Relaxed structures from a DFT study of the (431) twin boundary in β-Sn

They can include metastable forms and reference structures, such as a clean host or a free molecule. Learned potentials proposed many of the starting structures, and made any amorphous part.

One form of the boundary (Sn56), relaxed in r2SCAN:
{"group": "P2_1/c", "cell": {"a": 4.455, "b": 31.304, "c": 11.23, "beta": 92.35}, "sites": [["Sn", "4e", 0.0215, 0.5669, 0.7134], ["Sn", "4e", 0.0563, 0.1839, 0.4953], ["Sn", "4e", 0.1004, 0.5742, 0.2726], ["Sn", "4e", 0.1537, 0.1713, 0.0416], ["Sn", "4e", 0.1701, 0.7033, 0.6857], ["Sn", "4e", 0.1852, 0.0392, 0.4754], ["Sn", "4e", 0.1911, 0.7072, 0.2629], ["Sn", "4e", 0.2549, 0.031, 0.0339], ["Sn", "4e", 0.309, 0.6023, 0.9605], ["Sn", "4e", 0.336, 0.1471, 0.7287], ["Sn", "4e", 0.3622, 0.6085, 0.5158], ["Sn", "4e", 0.3967, 0.1364, 0.3028], ["Sn", "4e", 0.4545, 0.7487, 0.9823], ["Sn", "4e", 0.4686, 0.0046, 0.7192]]}

One form of the boundary (Sn52), relaxed in r2SCAN:
{"group": "P2_1", "cell": {"a": 4.455, "b": 29.257, "c": 11.23, "beta": 92.35}, "sites": [["Sn", "2a", 0.0267, 0.5241, 0.611], ["Sn", "2a", 0.0385, 0.1607, 0.7996], ["Sn", "2a", 0.041, 0.8984, 0.0833], ["Sn", "2a", 0.0443, 0.2564, 0.8928], ["Sn", "2a", 0.1022, 0.5145, 0.1763], ["Sn", "2a", 0.1028, 0.1776, 0.3695], ["Sn", "2a", 0.1183, 0.9114, 0.6532], ["Sn", "2a", 0.1437, 0.3718, 0.5989], ["Sn", "2a", 0.1685, 0.6332, 0.8787], ["Sn", "2a", 0.1884, 0.7822, 0.365], ["Sn", "2a", 0.1895, 0.0481, 0.0688], ["Sn", "2a", 0.2301, 0.3617, 0.1603], ["Sn", "2a", 0.2474, 0.0615, 0.6308], ["Sn", "2a", 0.2656, 0.6277, 0.4387], ["Sn", "2a", 0.2728, 0.7991, 0.9101], ["Sn", "2a", 0.3008, 0.4843, 0.8571], ["Sn", "2a", 0.3282, 0.2135, 0.606], ["Sn", "2a", 0.3316, 0.198, 0.0802], ["Sn", "2a", 0.3386, 0.9394, 0.3331], ["Sn", "2a", 0.3876, 0.7412, 0.6951], ["Sn", "2a", 0.3887, 0.4758, 0.4231], ["Sn", "2a", 0.4114, 0.9469, 0.8985], ["Sn", "2a", 0.4573, 0.3326, 0.8329], ["Sn", "2a", 0.4636, 0.5996, 0.1184], ["Sn", "2a", 0.4712, 0.0897, 0.3142], ["Sn", "2a", 0.4869, 0.8314, 0.5874]]}

One form of the boundary (Sn52), relaxed in r2SCAN:
{"group": "P2_1", "cell": {"a": 4.455, "b": 29.256, "c": 11.23, "beta": 92.35}, "sites": [["Sn", "2a", 0.0279, 0.9952, 0.6111], ["Sn", "2a", 0.0379, 0.3586, 0.7999], ["Sn", "2a", 0.0415, 0.6209, 0.0834], ["Sn", "2a", 0.0427, 0.2628, 0.8927], ["Sn", "2a", 0.1016, 0.3417, 0.3699], ["Sn", "2a", 0.1024, 0.0048, 0.1761], ["Sn", "2a", 0.1178, 0.608, 0.6529], ["Sn", "2a", 0.144, 0.1475, 0.5992], ["Sn", "2a", 0.1701, 0.886, 0.8788], ["Sn", "2a", 0.1889, 0.4711, 0.0692], ["Sn", "2a", 0.1889, 0.7371, 0.3653], ["Sn", "2a", 0.2294, 0.1576, 0.16], ["Sn", "2a", 0.2465, 0.4578, 0.6308], ["Sn", "2a", 0.2663, 0.8916, 0.4383], ["Sn", "2a", 0.2734, 0.7202, 0.9097], ["Sn", "2a", 0.3014, 0.0351, 0.8572], ["Sn", "2a", 0.3274, 0.3058, 0.6063], ["Sn", "2a", 0.3301, 0.3211, 0.0802], ["Sn", "2a", 0.3386, 0.5799, 0.3334], ["Sn", "2a", 0.389, 0.7782, 0.6948], ["Sn", "2a", 0.3891, 0.0435, 0.4228], ["Sn", "2a", 0.4111, 0.5723, 0.8984], ["Sn", "2a", 0.4569, 0.1867, 0.8332], ["Sn", "2a", 0.4645, 0.9197, 0.1182], ["Sn", "2a", 0.4702, 0.4295, 0.3145], ["Sn", "2a", 0.4878, 0.6879, 0.5876]]}

One form of the boundary (Sn110), relaxed in r2SCAN:
110
Lattice="8.9104 0 0 3.9938 11.2209 0 0 0 31.0555" pbc="T T T"
Sn 3.21 3.241 0.695
Sn 7.645 3.321 0.7
Sn 11.568 8.246 0.919
Sn 7.112 8.181 0.983
Sn 2.075 0.488 1.824
Sn 6.536 0.612 1.856
Sn 10.433 5.432 1.996
Sn 5.878 5.401 2.073
Sn 4.863 8.916 2.913
Sn 9.362 9.058 2.855
Sn 9.422 2.738 3.089
Sn 4.822 2.72 3.245
Sn 8.129 6.317 3.802
Sn 3.587 6.273 4.016
Sn 12.106 11.024 4.363
Sn 7.673 11.114 4.379
Sn 7.31 3.502 5.075
Sn 2.603 3.589 5.195
Sn 6.596 8.417 5.42
Sn 10.986 8.426 5.389
Sn 1.387 0.869 6.039
Sn 5.893 0.919 6.06
Sn 5.54 5.577 6.185
Sn 8.792 8.393 7.4
Sn 4.262 8.498 7.405
Sn 9.187 3.413 7.464
Sn 4.544 3.101 7.606
Sn 10.064 6.035 8.69
Sn 9.878 10.904 8.73
Sn 5.321 10.97 8.725
Sn 5.703 6.278 9.033
Sn 6.939 2.73 9.474
Sn 2.37 2.547 9.552
Sn 11.434 8.665 9.911
Sn 7.034 8.88 9.889
Sn 3.434 5.26 10.611
Sn 8.048 5.315 10.713
Sn 8.393 0.464 10.934
Sn 4.088 0.488 11.002
Sn 9.188 8.114 11.863
Sn 4.751 8.178 11.873
Sn 5.238 3.188 12.013
Sn 9.644 3.13 12.083
Sn 5.814 10.893 12.899
Sn 10.27 10.85 12.96
Sn 6.364 5.948 13.157
Sn 10.839 5.933 13.164
Sn 3.019 2.439 13.99
Sn 7.417 2.391 14.014
Sn 7.47 8.725 14.283
Sn 11.955 8.716 14.319
Sn 8.571 5.143 15.103
Sn 4.141 5.157 15.089
Sn 0.191 0.259 15.414
Sn 4.602 0.266 15.434
Sn 5.26 7.9 16.228
Sn 9.695 7.98 16.223
Sn 1.337 2.975 16.447
Sn 5.792 3.04 16.51
Sn 6.368 10.609 17.384
Sn 10.829 10.733 17.351
Sn 2.471 5.789 17.524
Sn 7.026 5.82 17.601
Sn 3.542 2.163 18.382
Sn 8.041 2.305 18.44
Sn 3.482 8.483 18.617
Sn 8.082 8.501 18.773
Sn 4.776 4.904 19.33
Sn 9.317 4.948 19.544
Sn 5.231 0.107 19.907
Sn 0.798 0.197 19.891
Sn 5.594 7.719 20.603
Sn 10.301 7.632 20.723
Sn 1.918 2.795 20.917
Sn 6.308 2.804 20.948
Sn 7.011 10.302 21.588
Sn 11.517 10.352 21.567
Sn 7.364 5.644 21.713
Sn 8.642 2.723 22.933
Sn 4.112 2.828 22.928
Sn 3.717 7.808 22.992
Sn 8.36 8.12 23.133
Sn 2.84 5.185 24.218
Sn 3.027 0.317 24.258
Sn 7.583 0.251 24.252
Sn 7.202 4.943 24.56
Sn 5.965 8.491 25.001
Sn 10.534 8.674 25.08
Sn 5.87 2.341 25.416
Sn 1.47 2.556 25.438
Sn 9.47 5.96 26.138
Sn 4.856 5.906 26.241
Sn 8.816 10.733 26.53
Sn 4.512 10.756 26.462
Sn 8.153 3.043 27.4
Sn 3.717 3.107 27.391
Sn 7.666 8.033 27.541
Sn 3.26 8.09 27.611
Sn 7.09 0.327 28.426
Sn 2.634 0.371 28.488
Sn 2.065 5.288 28.692
Sn 6.54 5.273 28.685
Sn 5.487 8.83 29.541
Sn 9.885 8.782 29.518
Sn 0.95 2.505 29.847
Sn 5.435 2.496 29.811
Sn 4.333 6.078 30.631
Sn 8.763 6.064 30.617
Sn 12.713 10.962 30.942
Sn 8.302 10.955 30.962

One form of the boundary (Sn52), relaxed in r2SCAN:
{"group": "P2_1", "cell": {"a": 4.455, "b": 29.281, "c": 11.23, "beta": 92.35}, "sites": [["Sn", "2a", 0.0075, 0.184, 0.1343], ["Sn", "2a", 0.0171, 0.7756, 0.9786], ["Sn", "2a", 0.025, 0.1778, 0.6744], ["Sn", "2a", 0.0312, 0.9208, 0.3844], ["Sn", "2a", 0.035, 0.5389, 0.3135], ["Sn", "2a", 0.1028, 0.5331, 0.8704], ["Sn", "2a", 0.1362, 0.3892, 0.2939], ["Sn", "2a", 0.1399, 0.2741, 0.6066], ["Sn", "2a", 0.1424, 0.9247, 0.9505], ["Sn", "2a", 0.1703, 0.0739, 0.3805], ["Sn", "2a", 0.2275, 0.6583, 0.5814], ["Sn", "2a", 0.2305, 0.8022, 0.6559], ["Sn", "2a", 0.2357, 0.3819, 0.8601], ["Sn", "2a", 0.2519, 0.0762, 0.9284], ["Sn", "2a", 0.2561, 0.6451, 0.1052], ["Sn", "2a", 0.271, 0.2303, 0.3668], ["Sn", "2a", 0.2804, 0.8173, 0.2271], ["Sn", "2a", 0.329, 0.5056, 0.561], ["Sn", "2a", 0.3494, 0.9558, 0.636], ["Sn", "2a", 0.3675, 0.4922, 0.1162], ["Sn", "2a", 0.3997, 0.9664, 0.1948], ["Sn", "2a", 0.4122, 0.2329, 0.8593], ["Sn", "2a", 0.4648, 0.1062, 0.6233], ["Sn", "2a", 0.4704, 0.3584, 0.5285], ["Sn", "2a", 0.4889, 0.3386, 0.1088], ["Sn", "2a", 0.4942, 0.6178, 0.823]]}

The cleaved cell (Sn56), relaxed in r2SCAN:
56
Lattice="4.4552 0 0 -0.4614 11.2209 0 0 0 44.3045" pbc="T T F"
Sn 4.057 0.15 7.266
Sn 3.912 5.71 7.282
Sn 0.473 2.969 8.269
Sn 0.136 8.539 8.284
Sn 1.843 0.042 9.283
Sn 1.737 5.891 9.346
Sn 2.779 2.839 10.273
Sn 2.567 8.69 10.416
Sn 4.037 5.479 11.569
Sn 4.356 0.306 11.674
Sn 0.558 8.287 12.636
Sn 1.001 3.022 12.766
Sn 1.721 11.007 13.723
Sn 2.095 5.864 13.863
Sn 3.204 2.591 14.781
Sn 3.131 8.616 14.983
Sn -0.11 5.328 15.895
Sn 0.329 0.268 16.079
Sn 0.957 8.077 17.037
Sn 1.39 2.986 17.182
Sn 2.164 10.723 18.097
Sn 2.584 5.859 18.372
Sn 3.585 2.439 19.15
Sn 3.692 8.483 19.537
Sn 0.43 5 20.191
Sn 0.709 0.2 20.271
Sn 1.506 8.225 21.573
Sn 1.773 2.669 21.656
Sn 0.433 5.754 23.021
Sn 0.176 10.561 23.066
Sn 3.952 2.833 23.692
Sn 3.301 8.017 24.059
Sn 2.783 0.232 24.881
Sn 2.379 5.053 25.184
Sn 1.124 8.586 26.055
Sn 1.183 2.4 26.246
Sn 0.095 5.867 27.128
Sn -0.444 10.85 27.335
Sn 3.419 3.045 28.235
Sn 2.936 8.115 28.469
Sn 2.223 0.276 29.356
Sn 1.857 5.339 29.553
Sn 0.697 8.706 30.461
Sn 0.753 2.601 30.642
Sn 4.088 5.895 31.555
Sn 3.591 11.066 31.727
Sn 2.947 3.19 32.642
Sn 2.616 8.286 32.778
Sn 1.627 0.307 33.927
Sn 1.365 5.642 34.08
Sn 0.431 2.858 35.026
Sn 0.318 8.721 34.971
Sn 3.66 0.135 36.061
Sn 3.52 5.812 36.071
Sn 2.662 2.984 37.033
Sn 2.489 8.529 37.038

The cleaved cell (Sn56), relaxed in r2SCAN:
56
Lattice="4.4552 0 0 -0.4614 11.2209 0 0 0 44.3045" pbc="T T F"
Sn 3.466 4.187 6.898
Sn 3.293 0.352 7.276
Sn 1.278 6.207 7.529
Sn 1.152 2.292 8.086
Sn 2.288 8.862 8.58
Sn 3.449 5.509 9.64
Sn 3.804 0.526 10.162
Sn 0.078 8.305 10.462
Sn 0.542 3.257 10.887
Sn 1.128 10.915 11.905
Sn 1.643 6.135 12.054
Sn 2.743 2.553 12.829
Sn 2.856 8.746 13.146
Sn 3.88 5.311 13.978
Sn 4.388 0.399 14.304
Sn 0.598 8.089 15.098
Sn 1.045 3.14 15.343
Sn 1.722 10.833 16.206
Sn 2.174 5.891 16.463
Sn 3.278 2.433 17.278
Sn 3.307 8.615 17.546
Sn -0.067 5.183 18.432
Sn 0.435 0.226 18.643
Sn 1.071 7.984 19.527
Sn 1.487 2.927 19.702
Sn 2.266 10.622 20.594
Sn 2.717 5.831 20.91
Sn 3.676 2.381 21.687
Sn 3.819 8.432 22.083
Sn 0.567 4.915 22.71
Sn 0.829 0.143 22.767
Sn 1.632 8.283 24.118
Sn 1.903 2.605 24.201
Sn 0.561 5.798 25.51
Sn 0.336 10.627 25.599
Sn 4.093 2.816 26.216
Sn 3.442 8.073 26.584
Sn 2.942 0.265 27.434
Sn 2.55 5.092 27.616
Sn 1.234 8.513 28.629
Sn 1.337 2.524 28.78
Sn 0.183 5.789 29.699
Sn -0.187 10.915 29.83
Sn 3.587 2.936 30.805
Sn 3.156 8.212 30.947
Sn 2.456 0.249 31.857
Sn 2.157 5.39 31.955
Sn 0.89 8.567 33.036
Sn 0.902 2.78 33.327
Sn 4.172 5.765 34.186
Sn 3.916 11.183 34.194
Sn 3.038 2.933 35.394
Sn 2.969 8.436 35.379
Sn 1.624 11.217 36.217
Sn 1.8 5.714 36.28
Sn 0.728 8.481 37.406

The cleaved cell (Sn56), relaxed in r2SCAN under constraints:
56
Lattice="4.4552 0 0 -0.4614 11.2209 0 0 0 44.3045" pbc="T T F"
Sn 3.993 0.166 7.294
Sn 3.833 5.692 7.336
Sn 0.462 2.976 8.244
Sn 0.099 8.533 8.243
Sn 1.77 0.018 9.298
Sn 1.663 5.924 9.395
Sn 2.763 2.804 10.248
Sn 2.55 8.718 10.395
Sn 3.953 5.416 11.567
Sn 4.354 0.413 11.705
Sn 0.507 8.192 12.571
Sn 1.035 3.104 12.812
Sn 1.692 10.903 13.662
Sn 2.122 5.957 13.927
Sn 3.22 2.425 14.753
Sn 3.273 8.691 15.011
Sn -0.118 5.199 15.878
Sn 0.437 0.253 16.105
Sn 1.049 7.972 16.987
Sn 1.491 2.982 17.181
Sn 2.251 10.629 18.052
Sn 2.718 5.849 18.387
Sn 3.674 2.338 19.146
Sn 3.856 8.468 19.54
Sn 0.557 4.889 20.148
Sn 0.845 0.145 20.269
Sn 1.687 8.217 21.568
Sn 1.918 2.607 21.651
Sn 0.615 5.756 22.949
Sn 0.326 10.5 23.07
Sn 4.087 2.858 23.678
Sn 3.444 7.949 24.072
Sn 2.949 0.239 24.832
Sn 2.481 5.018 25.166
Sn 1.26 8.593 26.037
Sn 1.279 2.361 26.232
Sn 0.206 5.864 27.113
Sn -0.349 10.81 27.34
Sn 3.503 3.081 28.207
Sn 2.989 8.035 28.465
Sn 2.353 0.346 29.291
Sn 1.907 5.297 29.571
Sn 0.756 8.766 30.414
Sn 0.788 2.564 30.638
Sn 4.152 5.956 31.53
Sn 3.617 11.046 31.717
Sn 2.989 3.262 32.606
Sn 2.627 8.283 32.769
Sn 1.661 0.34 33.9
Sn 1.401 5.659 34.081
Sn 0.329 8.77 34.943
Sn 0.45 2.87 34.991
Sn 3.68 0.159 36.047
Sn 3.562 5.853 36.067
Sn 2.683 3.022 36.994
Sn 2.492 8.559 37.011

The cleaved cell (Sn56), relaxed in r2SCAN under constraints:
56
Lattice="4.4552 0 0 -0.4614 11.2209 0 0 0 44.3045" pbc="T T F"
Sn 0.528 0.266 7.048
Sn 3.926 7.59 7.868
Sn 1.875 2.627 8.42
Sn 1.812 9.522 8.441
Sn 3.077 5.218 9.431
Sn 3.775 0.758 9.697
Sn 0.062 8.258 10.729
Sn 0.441 3.407 10.912
Sn 1.06 11.018 11.553
Sn 1.632 6.088 11.908
Sn 2.7 2.608 12.848
Sn 2.727 8.941 13.065
Sn 3.823 5.365 13.89
Sn 4.345 0.415 14.146
Sn 0.507 8.128 14.994
Sn 1.006 3.189 15.3
Sn 1.671 10.891 16.054
Sn 2.122 5.957 16.37
Sn 3.22 2.425 17.195
Sn 3.273 8.691 17.454
Sn -0.118 5.199 18.32
Sn 0.437 0.253 18.548
Sn 1.049 7.972 19.429
Sn 1.491 2.982 19.624
Sn 2.251 10.629 20.494
Sn 2.718 5.849 20.829
Sn 3.674 2.338 21.589
Sn 3.856 8.468 21.983
Sn 0.557 4.889 22.591
Sn 0.845 0.145 22.711
Sn 1.687 8.217 24.01
Sn 1.918 2.607 24.093
Sn 0.615 5.756 25.392
Sn 0.326 10.5 25.513
Sn 4.087 2.858 26.121
Sn 3.444 7.949 26.515
Sn 2.949 0.239 27.274
Sn 2.481 5.018 27.609
Sn 1.26 8.593 28.48
Sn 1.279 2.361 28.674
Sn 0.206 5.864 29.556
Sn -0.349 10.81 29.783
Sn 3.503 3.081 30.649
Sn 2.989 8.035 30.908
Sn 2.353 0.346 31.734
Sn 1.89 5.305 31.993
Sn 0.75 8.833 32.824
Sn 0.826 2.604 33.055
Sn 3.905 5.9 34.176
Sn 3.573 11.207 34.287
Sn 3.003 3.111 35.207
Sn 2.642 8.424 35.23
Sn 1.738 0.171 36.277
Sn 1.471 5.725 36.326
Sn 0.416 8.594 37.231
Sn 0.726 2.877 37.256
